Relaxed point defects in LiGe2AlN4 (I-42m)

Each is one defect in a periodic cell, named by the atoms that it adds and removes. Nearby atoms may have rearranged, and its site needn't be the most stable one. Unless it was free, the lattice is the bulk crystal's, which may come from another functional.

One N vacancy (Al10Ge20Li10N39, charge -1), relaxed in HSE06:
79
Lattice="-8.7056 4.3528 0 -4.3528 -8.7056 0 4.3528 0 8.9555" pbc="T T T"
Li -4.371 -4.363 0.014
Li -8.745 -4.348 0.029
Li 0.014 -0.001 0.038
Al -6.498 2.168 0.002
Al -10.948 -2.206 0.078
N -7.552 -5.486 1.135
N -5.509 -3.172 1.143
N -5.503 -7.544 1.16
N -3.281 -5.51 1.224
N -9.923 -3.255 1.241
N -1.163 -3.225 1.164
N -3.203 -1.154 1.152
N -7.585 -1.145 1.161
N -5.468 1.114 1.153
N -7.532 3.167 1.162
Ge -2.223 -4.361 2.234
Ge -6.58 -4.289 2.216
Ge -8.766 -2.176 2.23
Ge -4.356 -2.168 2.225
Ge -6.528 -0.009 2.226
Ge -2.14 -0.013 2.206
Ge -4.278 2.125 2.218
Ge -8.688 2.155 2.207
Ge -4.43 -6.558 2.457
Ge -10.926 -4.458 2.467
N -5.511 -5.245 3.334
N -7.718 -3.272 3.304
N -3.327 -3.29 3.315
N -9.775 -1.022 3.316
N -5.387 -1.033 3.305
N -0.967 -1.014 3.269
N -7.67 1.012 3.301
N -3.271 0.975 3.303
N -5.245 3.186 3.335
Al 0.124 0.073 4.323
Li -2.187 -6.519 4.444
Li -6.522 -6.521 4.464
Al -8.678 -4.383 4.463
Al -0.007 -4.355 4.467
Al -4.396 -4.309 4.47
Li -6.542 -2.17 4.47
Li -2.152 -2.142 4.458
Al -4.345 -0.006 4.47
Li -6.507 2.16 4.471
N -3.331 -5.364 5.615
N -9.74 -3.332 5.617
N -1.03 -3.308 5.628
N -7.678 -1.029 5.641
N -3.32 -1.034 5.649
N 1.046 -1.01 5.616
N -0.973 1.028 5.596
N -7.66 -5.384 5.667
N -5.394 -3.292 5.672
N -5.376 1.009 5.661
Ge -4.341 -6.526 6.695
Ge -6.527 -4.347 6.734
Ge -2.18 -4.338 6.698
Ge -8.709 -2.183 6.701
Ge -4.364 -2.158 6.742
Ge 0.011 -2.159 6.685
Ge -6.534 -0.014 6.731
Ge -2.14 0.008 6.674
Ge 2.185 -0.007 6.708
Ge -4.341 2.169 6.721
N -5.479 -5.501 7.778
N -1.145 -5.488 7.755
N -7.58 -3.211 7.79
N -3.212 -3.205 7.788
N 1.135 -3.204 7.773
N -5.53 -1.163 7.831
N -1.137 -1.14 7.762
N -3.175 1.136 7.769
N 1.162 1.155 7.77
N -5.491 3.2 7.789
Al -2.153 -6.517 8.948
Al -2.183 -2.152 8.938
Al 2.173 -2.189 8.947
Li 0.019 -0.006 8.932
Li -4.36 0.001 8.95
